Relaxed point defects in NaHf2Cu3O6 (C2/m)

Each is one defect in a periodic cell, named by the atoms that it adds and removes. Nearby atoms may have rearranged, and its site needn't be the most stable one. Unless it was free, the lattice is the bulk crystal's, which may come from another functional.

One Na vacancy (Cu30Hf20Na9O60, charge -1), loosely relaxed in r2SCAN:
119
Lattice="3.7842 9.8725 5.7744 3.7842 -9.8725 5.7744 10.4388 -4.9363 -5.797" pbc="T T T"
Cu 12.319 -8.021 -2.896
Cu 9.467 -6.814 -2.88
Cu 9.455 -3.056 -2.879
Cu 12.327 -1.85 -2.897
O 12.448 -11.731 -1.101
O 12.43 -8.027 -1.071
O 9.595 -6.773 -1.057
O 6.403 -4.942 -1.08
O 12.085 -4.937 -1.075
O 9.595 -3.103 -1.057
O 6.751 -1.846 -1.075
O 12.431 -1.848 -1.072
O 9.247 -0.005 -1.087
O 12.448 1.858 -1.1
Na 11.389 -9.89 -0.014
Hf 8.532 -8.233 -0.012
Hf 11.382 -6.58 -0.003
Na 8.529 -4.934 0.005
Hf 5.68 -3.289 -0.01
Hf 11.382 -3.293 -0.002
Hf 2.809 -1.627 0
Hf 8.53 -1.639 -0.014
Hf 14.222 -1.629 -0.021
Na 5.672 -0.002 -0.004
Na 11.39 0.02 -0.013
Hf 8.54 1.649 -0.014
Hf 11.412 3.312 -0.021
O 10.307 -11.725 1.046
O 13.167 -6.784 1.048
O 13.165 -3.087 1.049
O 10.306 1.856 1.045
O 13.107 -12.868 1.087
O 13.529 -9.867 1.053
O 10.315 -8.032 1.052
O 7.471 -6.786 1.055
O 4.979 -4.94 1.066
O 10.667 -4.936 1.068
O 7.473 -3.082 1.054
O 4.629 -1.86 1.054
O 10.318 -1.839 1.051
O 2.252 0 1.121
O 7.825 -0.001 1.059
O 13.528 -0.004 1.054
O 4.629 1.858 1.055
O 13.11 3.003 1.086
O 7.477 3.093 1.052
O 10.687 4.938 1.069
Cu 16.067 -4.933 2.839
Cu 10.428 -11.726 2.871
Cu 7.573 -9.875 2.875
Cu 13.281 -9.874 2.869
Cu 10.42 -8.033 2.877
Cu 7.583 -6.792 2.884
Cu 13.283 -6.788 2.873
Cu 4.726 -4.941 2.883
Cu 10.422 -4.941 2.882
Cu 7.574 -3.09 2.878
Cu 13.278 -3.084 2.875
Cu 4.727 -1.853 2.878
Cu 10.432 -1.847 2.876
Cu 1.94 -0.004 2.914
Cu 7.585 0.004 2.872
Cu 13.281 0.004 2.87
Cu 4.724 1.85 2.88
Cu 10.424 1.855 2.869
Cu 7.587 3.096 2.876
Cu 4.725 4.937 2.884
Cu 10.436 4.937 2.88
Cu 7.579 6.788 2.883
O 15.755 -4.937 4.632
O 7.32 -9.876 4.686
O 10.53 -8.029 4.701
O 4.896 -7.94 4.668
O 7.701 -6.793 4.708
O 13.378 -6.796 4.697
O 4.478 -4.933 4.699
O 10.182 -4.935 4.694
O 7.689 -3.099 4.702
O 13.377 -3.076 4.7
O 10.533 -1.854 4.7
O 4.841 -1.85 4.704
O 7.34 -0.002 4.685
O 13.028 0.003 4.688
O 4.84 1.846 4.705
O 10.535 1.849 4.699
O 7.691 3.095 4.701
O 4.477 4.93 4.7
O 7.699 6.787 4.708
O 4.899 7.932 4.667
Hf 6.594 -8.248 5.774
Hf 3.784 -6.619 5.774
Hf 9.467 -6.586 5.768
Na 6.617 -4.957 5.766
Na 12.335 -4.935 5.757
Hf 3.785 -3.309 5.775
Hf 9.476 -3.298 5.768
Hf 15.197 -3.312 5.754
Hf 6.625 -1.645 5.755
Hf 12.326 -1.648 5.763
Na 3.783 0 5.775
Na 9.477 -0.003 5.753
Hf 6.625 1.643 5.756
Hf 9.474 3.296 5.766
Na 6.617 4.953 5.769
Hf 3.785 6.619 5.777
O 8.759 -4.933 6.841
O 5.576 -3.09 6.826
O 11.256 -3.091 6.829
O 8.411 -1.835 6.811
O 5.922 0 6.827
O 11.605 0.004 6.835
O 8.41 1.837 6.811
O 5.577 3.09 6.825
O 5.559 -6.795 6.854
O 5.559 6.793 6.855
Cu 8.548 -1.881 8.633
Cu 8.537 1.878 8.634
Cu 5.689 3.084 8.65
Cu 5.681 -3.086 8.651

Cu in place of one Hf atom (Cu31Hf19Na10O60, charge -2, atomic moments summing to 1 μB), relaxed in r2SCAN:
120
Lattice="3.7842 9.8725 5.7744 3.7842 -9.8725 5.7744 10.4388 -4.9363 -5.797" pbc="T T T"
Cu 12.325 -8.018 -2.913
Cu 9.494 -6.766 -2.899
Cu 12.335 -4.917 -2.899
Cu 12.297 -1.818 -2.909
Cu 9.447 -3.217 -2.834
O 12.498 -11.748 -1.057
O 12.441 -8.03 -1.09
O 9.606 -6.782 -1.072
O 6.422 -4.926 -1.108
O 12.095 -4.924 -1.079
O 12.446 -1.851 -1.074
O 6.757 -1.831 -1.078
O 9.234 -0.02 -1.112
O 12.441 1.841 -1.082
O 9.601 -3.103 -1.019
Na 14.212 -14.753 -0.007
Na 11.478 -9.929 -0.03
Hf 8.556 -8.238 -0.014
Hf 11.423 -6.593 -0.015
Na 8.547 -4.94 0.005
Na 14.234 -4.946 -0.003
Hf 5.687 -3.281 -0.039
Hf 11.39 -3.295 0.005
Hf 2.843 -1.604 -0.003
Hf 8.537 -1.639 -0.008
Na 5.655 0.02 -0.01
Na 11.387 0.005 -0.041
Hf 8.53 1.635 -0.042
Hf 14.218 1.66 -0.027
Hf 11.365 3.312 -0.007
O 10.326 -11.716 1.046
O 13.561 -9.903 1.03
O 10.332 -8.029 1.043
O 7.477 -6.782 1.036
O 13.169 -6.774 1.033
O 4.981 -4.934 0.994
O 7.461 -3.084 1.046
O 10.304 1.821 1.036
O 7.477 3.082 1.032
O 13.151 3.079 1.049
O 10.595 4.896 1.024
O 10.685 -4.938 1.069
O 13.179 -3.08 1.055
O 4.632 -1.845 1.05
O 10.328 -1.825 1.06
O 2.14 0.01 1.081
O 7.821 0.003 1.057
O 13.522 0.008 1.053
O 4.615 1.867 1.061
O 13.035 -13.215 1.177
Cu 13.311 -9.934 2.832
Cu 13.286 -6.812 2.848
Cu 4.835 -4.849 2.811
Cu 10.422 4.936 2.844
Cu 10.447 -11.719 2.868
Cu 7.582 -9.859 2.882
Cu 10.42 -8.031 2.868
Cu 7.576 -6.785 2.867
Cu 10.423 -4.941 2.881
Cu 7.545 -3.086 2.874
Cu 13.288 -3.082 2.881
Cu 4.747 -1.825 2.886
Cu 10.436 -1.827 2.886
Cu 7.588 0.017 2.879
Cu 13.287 0.005 2.872
Cu 10.423 1.826 2.862
Cu 4.723 1.863 2.885
Cu 7.593 3.087 2.858
Cu 4.725 4.941 2.882
Cu 7.579 6.797 2.871
O 4.648 -4.712 4.576
O 7.319 -9.862 4.694
O 4.82 -8.033 4.711
O 10.519 -8.03 4.695
O 7.692 -6.786 4.693
O 13.381 -6.816 4.675
O 15.861 -4.968 4.669
O 10.166 -4.934 4.693
O 7.699 -3.068 4.696
O 13.368 -3.087 4.699
O 4.851 -1.774 4.715
O 10.535 -1.84 4.711
O 7.36 0.031 4.698
O 13.041 -0.001 4.687
O 10.549 1.834 4.688
O 4.859 1.864 4.714
O 7.696 3.093 4.686
O 4.496 4.94 4.703
O 7.683 6.8 4.696
O 4.843 8.035 4.709
Na 12.322 -4.934 5.721
Hf 6.607 -1.634 5.745
Hf 9.489 3.297 5.73
Hf 6.529 -8.165 5.771
Cu 3.839 -6.604 5.788
Hf 9.449 -6.588 5.772
Na 6.581 -4.952 5.755
Hf 3.817 -3.399 5.754
Hf 9.467 -3.283 5.769
Hf 15.268 -3.27 5.771
Hf 12.352 -1.66 5.758
Na 9.482 0.002 5.795
Hf 6.64 1.658 5.787
Hf 3.795 3.3 5.784
Na 6.629 4.954 5.77
O 8.763 -4.93 6.841
O 5.589 -3.056 6.84
O 11.256 -3.087 6.822
O 8.415 -1.839 6.83
O 5.944 0.021 6.844
O 11.627 0.006 6.839
O 8.422 1.889 6.835
O 5.565 6.801 6.831
O 5.586 -6.747 6.851
O 5.575 3.102 6.856
Cu 5.677 -3.077 8.663
Cu 8.516 -1.837 8.656
Cu 5.69 0.005 8.659
Cu 8.466 1.91 8.679
Cu 5.755 3.077 8.699
